Relaxed structures from a DFT study of CHCHCH adsorbed on Al/Co-terminated CoAl(110)

They can include metastable forms and reference structures, such as a clean host or a free molecule. Learned potentials proposed many of the starting structures, and made any amorphous part.

A slab (Al32C3Co32H3), relaxed in rev-vdW-DF2 with the first 32 atoms held:
70
Lattice="9.8332 0 0 -3.2777 9.2708 0 0 0 22.5" pbc="T T F"
Al 0 0 6
Co 2.458 0 6
Al 4.917 0 6
Co 7.375 0 6
Co -0.819 2.318 6
Al 1.639 2.318 6
Co 4.097 2.318 6
Al 6.555 2.318 6
Al -1.639 4.635 6
Co 0.819 4.635 6
Al 3.278 4.635 6
Co 5.736 4.635 6
Co -2.458 6.953 6
Al 0 6.953 6
Co 2.458 6.953 6
Al 4.917 6.953 6
Co 0.819 1.159 8.007
Al 3.278 1.159 8.007
Co 5.736 1.159 8.007
Al 8.194 1.159 8.007
Al 0 3.477 8.007
Co 2.458 3.477 8.007
Al 4.917 3.477 8.007
Co 7.375 3.477 8.007
Co -0.819 5.794 8.007
Al 1.639 5.794 8.007
Co 4.097 5.794 8.007
Al 6.555 5.794 8.007
Al -1.639 8.112 8.007
Co 0.819 8.112 8.007
Al 3.278 8.112 8.007
Co 5.736 8.112 8.007
Co 2.47 0.006 9.977
Al 4.927 0.006 9.993
Co -0.804 2.312 10.017
Al 1.635 2.31 10.04
Co 4.09 2.321 9.998
Al 6.55 2.321 10.016
Co 0.791 4.642 10.027
Al 3.266 4.628 10.009
Co 5.732 4.636 9.996
Al 8.19 4.642 10.025
Al 0.011 6.949 10.017
Co 2.459 6.949 9.997
Co -2.462 6.965 10.013
Al 4.909 6.951 10.022
Co 4.109 9.258 10.012
Al 6.554 9.264 10.01
Co 5.7 1.151 11.939
Co 7.363 3.484 11.941
Co 4.055 5.771 11.93
Co 0.892 8.159 11.916
Co 0.747 1.041 12.038
Co 2.443 3.488 11.952
Co -0.873 5.84 12.033
Al -1.488 8.179 12.018
Co 5.7 8.162 12.041
Al 3.263 1.188 12.137
Al 8.105 1.196 12.103
Al 0 3.454 12.132
Al 4.904 3.467 12.145
Al 1.625 5.802 12.118
Al 6.477 5.796 12.07
Al 3.285 8.11 12.15
C -3.03 9.019 13.424
C -1.88 6.621 13.456
C 6.83 7.581 13.753
H -0.084 0.341 14.29
H -1.502 6.163 14.383
H 6.308 7.335 14.688

A slab (Al32C3Co32H3), relaxed in rev-vdW-DF2 with the first 32 atoms held:
70
Lattice="9.8332 0 0 -3.2777 9.2708 0 0 0 22.5" pbc="T T F"
Al 0 0 6
Co 2.458 0 6
Al 4.917 0 6
Co 7.375 0 6
Co -0.819 2.318 6
Al 1.639 2.318 6
Co 4.097 2.318 6
Al 6.555 2.318 6
Al -1.639 4.635 6
Co 0.819 4.635 6
Al 3.278 4.635 6
Co 5.736 4.635 6
Co -2.458 6.953 6
Al 0 6.953 6
Co 2.458 6.953 6
Al 4.917 6.953 6
Co 0.819 1.159 8.007
Al 3.278 1.159 8.007
Co 5.736 1.159 8.007
Al 8.194 1.159 8.007
Al 0 3.477 8.007
Co 2.458 3.477 8.007
Al 4.917 3.477 8.007
Co 7.375 3.477 8.007
Co -0.819 5.794 8.007
Al 1.639 5.794 8.007
Co 4.097 5.794 8.007
Al 6.555 5.794 8.007
Al -1.639 8.112 8.007
Co 0.819 8.112 8.007
Al 3.278 8.112 8.007
Co 5.736 8.112 8.007
Co 2.447 0.008 9.995
Al 4.909 0.001 9.995
Co -0.796 2.301 9.99
Al 1.653 2.326 10.045
Co 4.092 2.324 10.003
Al 6.577 2.303 9.992
Al -1.618 4.62 9.992
Co 0.851 4.644 10.03
Al 3.285 4.642 10.017
Co 5.748 4.627 9.989
Co 2.466 6.948 10.037
Al 4.913 6.944 10.017
Al -0.003 6.96 9.995
Co 7.367 6.956 10.003
Co 4.1 9.238 10.03
Al 6.552 9.255 10.045
Co 5.767 1.144 11.901
Co 7.452 3.422 11.92
Co -0.795 5.77 11.901
Co 0.795 8.129 11.905
Co 0.839 1.145 11.962
Co 2.593 3.51 12.041
Co 4.318 5.638 12.016
Co 5.75 7.974 12.041
Al 8.216 1.128 12.098
Al 3.307 1.152 12.124
Al 5.06 3.381 12.092
Al 0.037 3.467 12.098
Al 6.693 5.691 12.092
Al -1.623 8.087 12.124
Al 1.565 5.874 12.184
Al 3.178 8.156 12.184
C 2.917 5.106 13.437
C 4.353 7.137 13.437
H 2.807 4.097 13.937
H 5.267 7.577 13.936
C 3.969 5.886 14.022
H 4.563 5.466 14.847

A slab (Al32C3Co32H3), relaxed in rev-vdW-DF2 with the first 32 atoms held:
70
Lattice="9.8332 0 0 -3.2777 9.2708 0 0 0 22.5" pbc="T T F"
Al 0 0 6
Co 2.458 0 6
Al 4.917 0 6
Co 7.375 0 6
Co -0.819 2.318 6
Al 1.639 2.318 6
Co 4.097 2.318 6
Al 6.555 2.318 6
Al -1.639 4.635 6
Co 0.819 4.635 6
Al 3.278 4.635 6
Co 5.736 4.635 6
Co -2.458 6.953 6
Al 0 6.953 6
Co 2.458 6.953 6
Al 4.917 6.953 6
Co 0.819 1.159 8.007
Al 3.278 1.159 8.007
Co 5.736 1.159 8.007
Al 8.194 1.159 8.007
Al 0 3.477 8.007
Co 2.458 3.477 8.007
Al 4.917 3.477 8.007
Co 7.375 3.477 8.007
Co -0.819 5.794 8.007
Al 1.639 5.794 8.007
Co 4.097 5.794 8.007
Al 6.555 5.794 8.007
Al -1.639 8.112 8.007
Co 0.819 8.112 8.007
Al 3.278 8.112 8.007
Co 5.736 8.112 8.007
Co 2.453 0.012 10.02
Co -0.812 2.316 9.996
Al 1.649 2.312 10.038
Co 4.081 2.316 10.03
Al 6.556 2.322 9.983
Co 0.84 4.617 10.029
Al 3.271 4.633 10.044
Co 5.723 4.647 9.986
Al 8.18 4.646 10.011
Co 2.46 6.944 9.993
Al -0.005 6.952 9.994
Al 4.915 6.957 10.012
Co 7.369 6.961 10.002
Al -3.277 9.269 10.021
Al 1.639 9.264 10.016
Co 4.103 9.27 9.99
Co 5.826 1.149 11.899
Co 7.323 3.455 11.915
Co -0.825 5.844 11.926
Co 4.105 5.827 11.946
Co 0.814 8.057 11.915
Co 5.729 8.105 11.944
Co 0.853 1.213 12.022
Al 4.902 3.493 12.046
Al 8.229 1.16 12.12
Co 2.397 3.467 12.131
Al -0.121 3.55 12.056
Al 1.633 5.801 12.135
Al 6.567 5.789 12.145
Al 3.27 8.112 12.128
Al 3.363 1.051 12.198
Al -1.646 8.144 12.157
C 1.046 2.411 13.518
C 3.51 2.476 13.614
H 0.174 2.8 14.097
C 2.253 2.876 14.131
H 4.375 2.831 14.201
H 2.191 3.558 14.989

A slab (Al32C3Co32H3), relaxed in rev-vdW-DF2 with the first 32 atoms held:
70
Lattice="9.8332 0 0 -3.2777 9.2708 0 0 0 22.5" pbc="T T F"
Al 0 0 6
Co 2.458 0 6
Al 4.917 0 6
Co 7.375 0 6
Co -0.819 2.318 6
Al 1.639 2.318 6
Co 4.097 2.318 6
Al 6.555 2.318 6
Al -1.639 4.635 6
Co 0.819 4.635 6
Al 3.278 4.635 6
Co 5.736 4.635 6
Co -2.458 6.953 6
Al 0 6.953 6
Co 2.458 6.953 6
Al 4.917 6.953 6
Co 0.819 1.159 8.007
Al 3.278 1.159 8.007
Co 5.736 1.159 8.007
Al 8.194 1.159 8.007
Al 0 3.477 8.007
Co 2.458 3.477 8.007
Al 4.917 3.477 8.007
Co 7.375 3.477 8.007
Co -0.819 5.794 8.007
Al 1.639 5.794 8.007
Co 4.097 5.794 8.007
Al 6.555 5.794 8.007
Al -1.639 8.112 8.007
Co 0.819 8.112 8.007
Al 3.278 8.112 8.007
Co 5.736 8.112 8.007
Co 2.458 0 10
Co 7.348 0.019 10.013
Co -0.819 2.317 9.993
Al 1.638 2.311 10.019
Co 4.098 2.318 10.008
Al 6.557 2.325 10.019
Al -1.635 4.639 10.014
Co 0.846 4.616 10.014
Al 3.284 4.639 10.019
Co 5.735 4.635 10.001
Al -0.003 6.948 10.015
Co -2.458 6.953 10.003
Co 2.458 6.954 9.993
Al 4.919 6.958 10.014
Al 1.632 9.268 10.018
Al 6.551 9.267 10.014
Co 0.811 1.143 11.938
Co 7.386 3.493 11.938
Co -0.819 5.792 11.945
Co 4.107 5.811 11.938
Co 0.808 8.099 11.938
Co 5.735 8.113 11.945
Co 5.717 1.174 12.032
Co 2.478 3.464 12.032
Al 3.263 1.137 12.106
Al 8.21 1.157 12.103
Al -0.014 3.478 12.106
Al 4.933 3.501 12.109
Al 1.631 5.809 12.104
Al 3.284 8.101 12.107
Al 6.561 5.804 12.158
Al -1.646 8.101 12.156
C 5.132 1.619 13.738
C 3.089 3.049 13.737
H 5.834 1.141 14.439
C 4.114 2.34 14.397
H 2.396 3.541 14.436
H 4.122 2.351 15.495

A slab (Al32C3Co32H3), relaxed in rev-vdW-DF2 with the first 32 atoms held:
70
Lattice="9.8332 0 0 -3.2777 9.2708 0 0 0 22.5" pbc="T T F"
Al 0 0 6
Co 2.458 0 6
Al 4.917 0 6
Co 7.375 0 6
Co -0.819 2.318 6
Al 1.639 2.318 6
Co 4.097 2.318 6
Al 6.555 2.318 6
Al -1.639 4.635 6
Co 0.819 4.635 6
Al 3.278 4.635 6
Co 5.736 4.635 6
Co -2.458 6.953 6
Al 0 6.953 6
Co 2.458 6.953 6
Al 4.917 6.953 6
Co 0.819 1.159 8.007
Al 3.278 1.159 8.007
Co 5.736 1.159 8.007
Al 8.194 1.159 8.007
Al 0 3.477 8.007
Co 2.458 3.477 8.007
Al 4.917 3.477 8.007
Co 7.375 3.477 8.007
Co -0.819 5.794 8.007
Al 1.639 5.794 8.007
Co 4.097 5.794 8.007
Al 6.555 5.794 8.007
Al -1.639 8.112 8.007
Co 0.819 8.112 8.007
Al 3.278 8.112 8.007
Co 5.736 8.112 8.007
Co 2.459 0 10.008
Al 4.918 0.007 10.019
Co 7.375 0 9.993
Co -0.793 2.299 10.013
Al 1.645 2.322 10.019
Co 4.096 2.317 10.001
Al 6.56 2.322 10.014
Co 0.819 4.636 9.993
Al 3.28 4.641 10.014
Co 5.736 4.635 10.003
Al 8.192 4.63 10.014
Al -0.006 6.95 10.019
Al 4.912 6.949 10.014
Co -2.458 6.954 10
Co 2.431 6.972 10.013
Al 6.554 9.264 10.019
Co 5.747 1.174 11.938
Co 2.469 3.493 11.938
Co 7.376 3.475 11.945
Co -0.831 5.781 11.938
Co 4.096 5.795 11.945
Co 5.727 8.097 11.938
Co 0.839 1.145 12.032
Co 0.8 8.127 12.032
Al 3.295 1.183 12.109
Al 8.18 1.161 12.106
Al -0.007 3.491 12.104
Al 1.645 5.782 12.106
Al -1.655 8.09 12.106
Al 3.294 8.11 12.104
Al 4.924 3.486 12.157
Al 6.548 5.784 12.156
C 1.451 0.735 13.737
C 0.211 8.569 13.737
C 2.474 0.022 14.398
H 0.761 1.233 14.436
H 0.911 8.087 14.436
H 2.482 0.033 15.496
